Relaxed point defects in ZrNi2Si2 (I4/mmm)

Each is one defect in a periodic cell, named by the atoms that it adds and removes. Nearby atoms may have rearranged, and its site needn't be the most stable one. Unless it was free, the lattice is the bulk crystal's, which may come from another functional.

One interstitial Co atom (CoNi26Si26Zr13, net moment 2.2 μB), relaxed in r2SCAN with the lattice free:
66
Lattice="0 0 9.6136 -9.525 -1.8798 -4.8068 1.9072 -9.4097 4.8068" pbc="T T T"
Ni -7.598 -1.873 -2.406
Si -5.654 -1.844 -1.211
Zr -7.225 -3.766 -0.085
Zr -7.597 -7.53 -0.024
Zr -3.786 -3.761 -0.024
Si -5.713 -9.406 1.139
Si -5.67 -5.682 1.142
Si -1.9 -5.655 1.139
Si -5.682 -1.852 1.138
Si -1.901 -1.881 1.161
Ni -7.615 -9.395 2.341
Ni 0.001 -5.666 2.341
Ni -3.827 -9.397 2.359
Ni -5.707 -7.535 2.406
Ni -1.906 -7.526 2.406
Ni -7.593 -5.659 2.362
Ni -3.787 -5.664 2.359
Ni -5.736 -3.77 2.376
Ni -1.923 -3.778 2.401
Ni -7.601 -1.884 2.366
Ni -3.813 -1.88 2.357
Co 0.002 -1.886 2.378
Si -7.615 -11.245 3.596
Si -7.609 -7.533 3.621
Si -3.807 -7.53 3.619
Si -0.005 -7.528 3.621
Si -7.614 -3.773 3.625
Si -3.867 -3.807 3.596
Si 0.001 -3.816 3.596
Zr -2.296 -1.886 4.722
Zr -5.69 -9.409 4.777
Zr -1.886 -9.4 4.787
Zr -5.727 -5.661 4.787
Zr -1.923 -5.652 4.777
Zr -9.52 -1.896 4.809
Zr -5.735 -1.891 4.782
Ni 0.002 -1.886 4.867
Si -7.62 -7.538 5.946
Si -3.807 -7.53 5.942
Si 0.006 -7.523 5.946
Si -3.839 -3.799 5.944
Si -7.617 -11.221 6.004
Si -7.619 -3.771 5.967
Si 0.003 -3.84 6.004
Ni -7.622 -9.387 7.244
Ni -3.837 -9.396 7.191
Ni -0.018 -9.397 7.212
Ni -5.718 -7.541 7.152
Ni -1.896 -7.52 7.152
Ni -7.595 -5.664 7.212
Ni -3.776 -5.665 7.191
Ni 0.009 -5.674 7.244
Ni -5.707 -3.771 7.163
Ni -1.92 -3.768 7.173
Ni -3.784 -1.881 7.183
Ni 0.002 -1.886 7.247
Si -5.713 -9.413 8.427
Si -1.962 -9.37 8.404
Si -5.652 -5.691 8.404
Si -1.9 -5.648 8.427
Si -1.907 -1.878 8.432
Zr -3.807 -7.53 9.584
Zr -0.017 -7.531 9.59
Zr -0.001 -3.755 9.615
Si -1.944 -9.379 10.755
Ni -0.02 -9.402 11.975
